Relaxed surfaces of Sc2ZrN3 (C2/m)

Miller indices refer to the conventional cell with roughly a = 5.5 Å, b = 9.6 Å, c = 5.5 Å, beta = 109.5°. A slab's termination, or an adsorbate's site, needn't be the most stable one. Unless it was free, the lattice is the bulk crystal's, which may come from another functional.

A (10-1) slab (30 N, 20 Sc and 10 Zr atoms), relaxed in r2SCAN:
60
Lattice="6.3994 0 0 0 9.6027 0 0 0 24.0624" pbc="T T F"
N 1.616 1.616 7.526
N 4.791 1.614 7.542
N 1.626 4.801 7.521
N 4.776 4.801 7.52
N 1.616 7.987 7.526
N 4.791 7.989 7.542
Sc 0.022 0 7.577
Sc 3.19 0 7.588
Sc 0.008 3.2 7.6
Zr 3.192 3.189 7.611
Sc 0.008 6.402 7.6
Zr 3.192 6.414 7.611
N 0.005 0 9.732
N 3.207 0 9.739
N 0.004 3.205 9.741
N 3.202 3.2 9.714
N 0.004 6.397 9.741
N 3.202 6.402 9.714
Sc 1.596 1.581 9.805
Zr 4.816 1.589 9.807
Sc 1.582 4.801 9.806
Sc 4.819 4.801 9.805
Sc 1.596 8.022 9.805
Zr 4.816 8.014 9.807
Sc 0.003 0 12.031
Sc 3.202 0 12.031
N 1.61 1.6 12.025
N 4.795 1.6 12.037
Zr 0.003 3.199 12.031
Sc 3.202 3.214 12.031
N 1.613 4.801 12.036
N 4.792 4.801 12.027
Zr 0.003 6.404 12.031
Sc 3.202 6.389 12.031
N 1.61 8.003 12.025
N 4.795 8.003 12.037
N 0 0 14.33
N 3.197 0 14.323
Zr 1.588 1.589 14.255
Sc 4.808 1.581 14.257
N 0.002 3.205 14.321
N 3.203 3.2 14.348
Sc 1.585 4.801 14.258
Sc 4.823 4.801 14.256
N 0.002 6.397 14.321
N 3.203 6.402 14.348
Zr 1.588 8.014 14.255
Sc 4.808 8.022 14.257
Sc 3.215 0 16.475
Sc 6.382 0 16.486
N 1.614 1.614 16.52
N 4.788 1.616 16.537
Zr 3.213 3.189 16.451
Sc 6.397 3.2 16.462
N 1.629 4.801 16.543
N 4.779 4.801 16.541
Zr 3.213 6.414 16.451
Sc 6.397 6.402 16.462
N 1.614 7.989 16.52
N 4.788 7.987 16.537

A (131) slab (30 N, 20 Sc and 10 Zr atoms), relaxed in r2SCAN:
60
Lattice="7.1551 0 0 2.8591 8.5882 0 0 0 24.0669" pbc="T T F"
N 2.866 1.448 7.543
N 5.699 2.868 7.532
N 1.449 4.303 7.521
N 4.271 5.714 7.518
N 7.169 7.153 7.546
N 2.854 8.568 7.528
Sc 5.022 0.723 7.593
Sc 7.848 2.14 7.597
Zr 3.585 3.57 7.612
Sc 6.434 4.998 7.601
Zr 9.304 6.456 7.61
Sc 5 7.877 7.583
N 5.007 0.715 9.748
N 7.864 2.151 9.737
N 3.575 3.577 9.715
N 6.437 5.006 9.74
N 9.293 6.439 9.711
N 5.005 7.869 9.738
Sc 7.154 0.014 9.807
Zr 2.85 1.415 9.813
Sc 5.741 2.853 9.801
Sc 8.563 4.283 9.804
Sc 4.3 5.735 9.812
Zr 7.139 7.161 9.81
Sc 4.996 0.719 12.04
N 2.868 1.434 12.043
Zr 0.717 2.144 12.036
N 5.712 2.86 12.038
Sc 3.575 3.578 12.033
N 1.439 4.296 12.028
Zr 6.434 5.012 12.031
N 4.282 5.722 12.024
Sc 2.155 6.437 12.026
N 7.156 7.163 12.039
Sc 5.005 7.872 12.033
N 10.009 8.581 12.028
Sc 2.851 1.42 14.254
N 7.868 2.149 14.327
Sc 5.742 2.873 14.263
Sc 8.565 4.303 14.266
N 6.442 5.005 14.329
Zr 4.3 5.74 14.254
N 9.299 6.441 14.319
Sc 7.151 7.142 14.26
N 5.004 7.875 14.329
Zr 2.871 8.583 14.257
N 5.012 0.716 14.356
N 3.576 3.579 14.352
N 7.136 0.003 16.521
Zr 5.002 0.7 16.457
N 2.88 1.441 16.549
Sc 7.872 2.158 16.466
N 5.702 2.852 16.546
Zr 3.566 3.586 16.455
N 1.452 4.287 16.535
Sc 6.458 5.016 16.47
N 4.285 5.708 16.523
Sc 9.284 6.433 16.474
N 7.156 7.176 16.538
Sc 5.009 7.867 16.484
